Relaxed structures from a DFT study of interstitial H near the interface of amorphous HfO2 on amorphous In3GaZn2O8

They can include metastable forms and reference structures, such as a clean host or a free molecule. Learned potentials proposed many of the starting structures, and made any amorphous part.

A periodic cell (Ga20HHf80In60O320Zn40, charge -1), relaxed in HSE06:
521
Lattice="11 11 0 -11 11 0 0 0 26.6804" pbc="T T T"
O 4.358 5.788 0.325
In 1.738 9.239 0.272
O 4.333 16.775 0.327
In 1.72 20.239 0.273
O -5.933 11.03 0.522
O 5.005 11.044 0.529
O -7.513 8.289 0.71
O 3.505 8.293 0.719
Ga 0.837 4.076 0.752
Ga 0.817 15.099 0.774
In -1.344 1.799 0.947
O -0.482 5.4 0.913
O -0.526 16.391 0.919
In -1.357 12.832 0.957
O 0.415 7.792 1.12
Zn -5.909 12.893 1.107
Zn 5.114 12.881 1.122
O 0.414 18.772 1.133
O -3.961 5.293 1.434
Zn -4.092 7.379 1.418
Zn 6.889 7.383 1.417
O 7.376 9.721 1.442
O -3.959 16.306 1.432
O -3.562 9.68 1.475
O -2.16 18.379 1.507
O -2.14 7.357 1.559
In -1.376 9.401 1.788
O 0.726 21.232 1.847
O 0.617 2.587 1.908
In -6.126 9.518 1.949
O 0.716 10.221 1.899
In -9.078 11.941 1.904
In 1.934 11.946 1.913
O 0.615 13.583 1.913
In -1.382 20.365 1.879
O 1.952 5.075 1.956
In 4.901 9.527 1.957
O 1.901 16.086 2.004
In 3.69 6.542 2.108
In 3.654 17.524 2.102
Zn -3.772 11.406 2.335
In -2.087 5.274 2.35
Ga 0.75 6.466 2.403
O -7.427 13.157 2.43
O 3.58 13.159 2.445
In -2.101 16.312 2.39
O -1.75 11.417 2.481
Zn 7.255 11.369 2.459
O 9.262 11.395 2.475
O -4.539 13.287 2.514
O 6.464 13.269 2.538
Zn -5.025 15.144 2.493
Zn 5.954 15.12 2.472
Ga 0.719 17.504 2.48
O -1.806 3.213 2.764
O -5.616 7.621 2.751
O 5.414 7.638 2.799
O -1.809 14.229 2.771
O -7.858 10.421 2.911
O 3.132 10.412 2.91
Zn 3.011 3.823 3.258
O 2.138 7.374 3.252
Zn 3.021 14.821 3.274
O 2.156 18.369 3.286
O 4.593 5.035 3.444
O 4.607 16.037 3.443
O -5.23 10.7 3.561
O 5.766 10.67 3.611
O -0.501 5.995 3.651
In 1.548 9.264 3.692
O -0.6 17.123 3.678
In 1.602 20.276 3.732
H 8.168 9.057 3.801
Zn -6.78 11.858 3.848
O -0.74 9.094 3.876
Zn 4.216 11.835 3.861
O -0.499 20.137 3.93
In 0.003 3.32 4.011
Zn -3.195 13.431 3.961
Zn 7.807 13.466 3.983
In 0.006 14.32 4.006
O -3.104 5.628 4.235
O -3.191 16.65 4.234
O 0.649 1.28 4.334
O 0.657 12.272 4.325
In -1.054 11.099 4.526
In 9.94 11.079 4.534
In -5.248 6.585 4.659
In -1.771 7.391 4.667
In -1.979 18.575 4.658
O 1.842 3.984 4.751
In 5.661 6.507 4.754
O 1.835 15.005 4.753
O -3.729 8.095 4.866
O -2.988 11.645 4.926
O 8.019 11.7 4.926
In 6.647 9.803 5.326
In -4.371 9.93 5.335
O -7.533 12.29 5.517
O 3.448 12.322 5.508
O -1.212 3.687 5.637
O 7.022 7.841 5.566
O -1.205 14.689 5.628
O 3.74 6.863 5.719
O 1.821 9.293 5.745
O -3.911 14.049 5.654
O 7.05 14.113 5.677
O 3.823 17.904 5.695
O -9.108 9.329 5.804
Ga -2.95 15.654 5.831
Ga -2.92 4.666 5.856
In 2.582 16.263 6.222
In 2.557 5.204 6.263
O -4.689 5.527 6.349
O 4.697 9.703 6.324
In -9.481 12.081 6.268
In 1.514 12.106 6.27
O -6.242 9.691 6.365
O -4.789 16.326 6.385
Ga 3.323 8.459 6.529
O -0.369 11.014 6.54
O 10.635 11.007 6.547
O -1.136 18.934 6.529
O -1.115 7.907 6.554
Ga -7.637 8.457 6.563
Ga -6.749 11.386 6.929
Ga 4.246 11.397 6.902
In -3.369 12.418 6.93
In 7.602 12.422 6.915
Zn -5.537 14.529 6.907
Zn 5.496 14.597 6.872
Zn 0.298 9.154 6.984
Zn 0.3 20.142 6.952
O -3.55 10.359 7.211
O 7.417 10.377 7.198
O -5.43 12.55 7.408
O 5.547 12.577 7.396
O -2.236 16.3 7.438
O 3.758 4.167 7.538
O -2.206 5.298 7.463
O 0.974 5.486 7.508
O 3.821 15.259 7.489
O 1.006 16.496 7.491
In -0.457 3.936 7.671
In -0.456 14.967 7.652
O 0.828 2.222 7.924
Ga -1.86 7.029 7.945
O -8.265 11.285 7.936
O 2.726 11.287 7.918
O 0.829 13.242 7.922
Ga -1.885 18.041 7.901
O -1.952 2.292 8.065
O -1.935 13.297 8.074
Zn -4.626 17.024 8.143
Zn -4.636 6.052 8.171
O 2.789 8.099 8.263
O 2.843 19.081 8.296
In -0.711 11.565 8.575
In 10.275 11.552 8.566
O -3.469 7.552 8.744
O 7.52 7.522 8.761
O 6.323 15.083 8.806
O 0.467 9.753 8.871
O -4.688 15.049 8.853
O 0.465 20.737 8.863
Zn 1.454 6.703 8.987
Zn 1.452 17.705 8.983
In 7.013 9.631 9.062
In -3.971 9.665 9.097
O -0.605 7.006 9.297
O -0.621 18.004 9.264
Zn -5.574 12.319 9.43
Zn 5.407 12.311 9.399
Zn -8.87 12.921 9.352
Zn 2.119 12.925 9.357
In -8.409 9.776 9.533
In 2.607 9.782 9.525
In 4.297 15.457 9.533
In 4.293 4.449 9.557
O -5.987 10.385 9.584
O 5.005 10.379 9.571
O -1.966 10.026 9.75
O 9.014 10.025 9.727
O -3.708 12.221 9.742
O 7.267 12.26 9.745
In -3 3.339 9.75
O -0.989 4.216 9.796
O -5.738 6.41 9.826
O 5.25 6.406 9.813
In -2.99 14.335 9.756
O -0.982 15.221 9.783
O -7.02 13.435 9.907
O 3.976 13.45 9.888
O 2.653 16.636 10.247
Ga -0.519 19.776 10.245
O 2.644 5.642 10.256
Ga -0.506 8.785 10.266
O -0.6 1.18 10.517
O -0.581 12.187 10.525
O 1.308 8.018 10.721
O -8.702 11.433 10.75
O 2.308 11.437 10.744
O 1.303 18.999 10.712
Ga -1.217 5.886 10.782
Ga -1.214 16.89 10.762
In -4.007 7.043 10.984
In 6.989 7.034 10.962
In 3.766 7.172 11.117
O 6.634 9.055 11.149
In 3.762 18.176 11.106
O 1.635 2.952 11.186
O -3.009 5.255 11.169
O -4.366 9.058 11.166
In 8.499 11.563 11.246
O 1.639 13.951 11.186
O -3 16.255 11.171
O -1.849 7.645 11.333
In -2.474 11.565 11.265
O -1.845 18.646 11.317
O -7.445 9.134 11.542
O 3.563 9.134 11.537
Ga -5.849 10.117 11.54
Ga 5.157 10.116 11.531
In -0.404 3.011 11.575
In -0.398 14.021 11.579
O -2.495 2.691 11.778
Zn -10.268 11.367 11.839
O -2.491 13.692 11.775
Zn 0.752 11.372 11.851
In -7.453 12.904 11.928
In 3.555 12.908 11.921
O 4.029 4.054 12.118
In 2.019 4.77 12.109
O -0.21 9.677 12.093
O 4.032 15.05 12.12
In 2.024 15.771 12.104
O -0.213 20.669 12.077
O -0.14 5.218 12.17
O -5.586 11.87 12.231
O 5.413 11.868 12.226
O -0.136 16.221 12.157
O -5.616 6.742 12.539
O 5.392 6.738 12.537
In 1.312 8.31 12.789
In 1.309 19.309 12.78
Zn -2.96 4.199 12.907
Zn -2.96 15.206 12.904
O -2.943 10.685 13.038
O 8.051 10.686 13.027
In -1.889 8.781 13.086
In -1.893 19.781 13.071
O -0.173 1.504 13.158
O 2.583 6.581 13.178
O -0.178 12.507 13.16
O 2.577 17.58 13.176
Ga 4.964 5.089 13.271
Ga 4.963 16.09 13.271
O -8.378 12.005 13.576
O 2.615 12.001 13.564
O -5.801 9.847 13.674
O 5.2 9.847 13.674
O -4.614 15.094 13.802
O 6.385 15.099 13.805
O -0.311 7.481 13.865
O 1.226 14.924 13.95
O -0.314 18.483 13.857
O 1.228 3.925 13.956
Zn -5.139 8.038 13.975
Zn 5.863 8.037 13.973
O -3.28 7.734 14.105
O 7.723 7.74 14.104
Hf -4.644 11.409 14.211
Hf 6.357 11.409 14.208
Zn -7.629 10.361 14.333
Zn 3.372 10.364 14.33
O -1.811 4.593 14.421
Hf -0.032 5.571 14.372
O -1.804 15.59 14.414
Hf -0.03 16.575 14.364
O 2.231 8.767 14.649
O 2.227 19.767 14.645
Hf 1.191 2.026 14.686
Zn -1.211 11.728 14.703
Zn 9.788 11.731 14.697
Hf 1.19 13.027 14.684
O 4.317 5.301 15.009
O 4.314 16.301 15.009
O -5.784 12.926 15.102
O 5.213 12.926 15.099
Hf 3.128 6.995 15.341
Hf 3.126 17.996 15.338
O 0.493 10.95 15.397
O -10.508 10.952 15.396
O -2.927 11.462 15.394
O 8.074 11.462 15.388
Zn -2.712 6.716 15.577
Zn -2.708 17.723 15.575
O -0.557 2.441 15.664
O -6.113 7.975 15.674
O 4.89 7.974 15.673
O -0.555 13.438 15.666
O 1.483 5.909 15.819
Hf -5.177 14.901 15.775
Hf 5.82 14.902 15.776
O 1.483 16.908 15.816
O -5.138 10.764 16.184
O 5.866 10.767 16.185
O -8.537 13.377 16.233
O 2.464 13.376 16.23
O -0.991 16.953 16.247
O -0.993 5.952 16.253
O -7.878 10.718 16.29
O 3.123 10.718 16.289
Hf -1.742 3.865 16.439
O -4.054 5.456 16.392
O -3.513 13.817 16.393
O 7.483 13.816 16.393
Hf -1.739 14.868 16.433
O -4.047 16.456 16.387
Hf -9.626 9.74 16.678
Hf 1.376 9.741 16.682
Hf -6.656 12.214 16.848
Hf 4.344 12.213 16.848
O -3.356 7.943 17.069
O 7.644 7.944 17.067
Hf -5.187 8.935 17.198
Hf 5.812 8.936 17.199
O 2.477 7.833 17.255
Hf -3.212 11.928 17.32
Hf 7.786 11.926 17.316
O -6.339 14.397 17.342
O 4.659 14.398 17.344
O 2.475 18.831 17.253
O -0.204 8.297 17.386
O -0.205 19.296 17.384
O 0.145 4.121 17.598
Hf 0.648 6.423 17.641
O 0.146 15.121 17.593
Hf 0.65 17.423 17.638
O -1.528 10.698 17.675
O 9.47 10.698 17.671
Hf 2.026 3.325 17.91
Hf 2.026 14.324 17.908
O -1.748 2.094 18.239
O -2.359 4.669 18.218
O -1.749 13.092 18.246
O -2.355 15.669 18.212
Hf -1.956 8.82 18.349
O -5.052 12.278 18.324
O 5.946 12.278 18.324
Hf -1.957 19.82 18.347
Hf -3.914 6.03 18.355
O -5.686 7.399 18.435
O 5.315 7.4 18.437
Hf -3.91 17.029 18.35
O -6.499 9.902 18.526
O 4.501 9.902 18.527
O -3.777 10.032 18.523
O 7.222 10.032 18.522
O -9.708 10.683 18.473
O 1.292 10.685 18.478
O 2.187 5.195 18.708
O -7.632 12.895 18.68
O 3.366 12.894 18.68
O 2.189 16.192 18.708
O 0.905 2.147 19.122
O 0.903 13.15 19.125
Hf -0.507 0.581 19.225
Hf -0.508 11.581 19.233
O -5.015 15.816 19.322
O 5.982 15.817 19.328
Hf -0.94 3.694 19.434
Hf -7.367 8.161 19.406
Hf 3.635 8.161 19.409
Hf -5.752 14.003 19.449
Hf 5.245 14.003 19.45
Hf -0.937 14.692 19.431
O -0.303 5.897 19.505
O -2.647 7.202 19.504
O -0.3 16.892 19.502
O -2.642 18.199 19.498
O 1.525 7.742 19.761
O 1.523 18.739 19.757
O -0.974 9.503 20.001
Hf -5.099 10.704 20.032
Hf 5.899 10.706 20.031
O -0.976 20.503 20
Hf -8.497 11.691 20.092
Hf 2.501 11.696 20.099
O -4.168 13.454 20.515
O 6.835 13.454 20.509
Hf 1.541 5.798 20.635
Hf 1.543 16.797 20.635
O -1.16 1.958 20.696
O -2.276 4.517 20.73
O 3.64 6.566 20.656
O -8.274 9.733 20.748
O -6.477 12.046 20.724
O 4.521 12.048 20.727
O -1.16 12.961 20.705
O -2.281 15.513 20.72
O 3.64 17.568 20.658
O 2.724 9.738 20.752
O -5.926 9.035 20.906
O 5.07 9.039 20.91
O 0.495 4.01 21.029
O -10.357 11.202 20.999
O 0.641 11.206 21.007
O 0.492 15.012 21.034
Hf -1.687 6.357 21.143
Hf -1.683 17.349 21.137
Hf 0.715 9.093 21.197
O -6.694 14.701 21.15
O 4.308 14.699 21.154
Hf 0.717 20.091 21.195
O -3.677 10.639 21.388
O 7.323 10.638 21.382
O -8.692 12.94 21.715
O 2.305 12.944 21.723
O 0.119 6.998 21.881
O 0.122 17.992 21.878
Hf -3.498 14.502 22
Hf 7.495 14.501 21.996
Hf 0.323 2.159 22.078
O -2.942 7.621 22.106
Hf 0.321 13.168 22.087
O -2.937 18.612 22.095
Hf 4.404 5.504 22.235
Hf 4.403 16.505 22.236
O -4.579 5.22 22.394
O -4.579 16.221 22.387
O 2.267 5.651 22.535
O 2.268 16.647 22.534
Hf -7.086 9.15 22.605
Hf 3.908 9.16 22.609
Hf -2.777 9.534 22.673
Hf 8.231 9.526 22.657
Hf -6.835 13.161 22.652
Hf 4.161 13.166 22.661
O 1.973 8.578 22.827
O -0.761 9.414 22.802
O 1.977 19.572 22.823
O -0.752 20.404 22.797
O -2.128 5.374 23.075
O -6.783 11.048 23.116
O 4.205 11.058 23.126
O -2.128 16.361 23.064
O 6.201 13.367 23.248
O -2.086 2.627 23.262
O -6.19 7.38 23.269
O 4.798 7.387 23.272
O -4.796 13.371 23.255
O -2.092 13.627 23.279
O 4.046 4.062 23.637
O 4.05 15.064 23.641
O 0.609 0.693 23.709
O 0.608 11.698 23.726
O 0.437 3.266 23.81
Hf -3.72 6.595 23.807
Hf 1.364 6.879 23.827
O 0.431 14.27 23.822
Hf -3.714 17.592 23.802
Hf 1.36 17.876 23.826
O -2.366 10.922 24.247
O 8.638 10.92 24.224
O 7.305 8.65 24.253
O -3.705 8.655 24.271
Hf -1.27 4.225 24.548
O -7.776 12.84 24.549
O 3.223 12.858 24.578
Hf -1.28 15.24 24.566
Hf -0.471 10.263 24.695
Hf -3.449 12.711 24.671
Hf 7.557 12.704 24.658
Hf -0.471 21.258 24.692
O -7.222 9.214 24.841
O 3.764 9.221 24.849
O -0.052 5.924 24.906
O -4.846 11.203 24.933
O 6.15 11.205 24.944
O -0.047 16.922 24.915
O -5.224 5.821 25.013
O 5.773 5.814 24.997
O 2.823 6.322 25.047
O 2.826 17.318 25.038
Hf 1.185 1.916 25.248
O 0.606 8.52 25.245
O 0.61 19.518 25.242
Hf -6.856 11.133 25.261
Hf 4.138 11.14 25.274
Hf 1.169 12.925 25.268
O -2.967 3.527 25.448
O -2.565 6.26 25.48
O -2.964 14.519 25.477
O -2.555 17.235 25.461
Hf 3.861 4.351 25.605
Hf -6.496 7.401 25.594
Hf 4.511 7.409 25.587
Hf 3.848 15.336 25.611
Hf -3.692 9.911 26.084
Hf 7.331 9.914 26.077
O -0.129 0.593 26.173
O -0.401 3.134 26.204
O -1.687 9.164 26.219
O -0.152 11.59 26.193
O -0.404 14.134 26.211
O -1.68 20.174 26.215
O 2.171 3.527 26.273
Zn -4.24 4.678 26.311
O 2.155 14.537 26.299
Zn -4.237 15.691 26.314
Hf -0.959 7.12 26.364
O -5.728 14.191 26.393
O 5.27 14.199 26.418
Hf -0.963 18.127 26.377
O 6.072 8.302 26.537
O -8.597 11.312 26.483
O 2.369 11.3 26.489
O -4.943 8.314 26.565
O -3.034 11.975 26.621
O 7.991 11.985 26.584
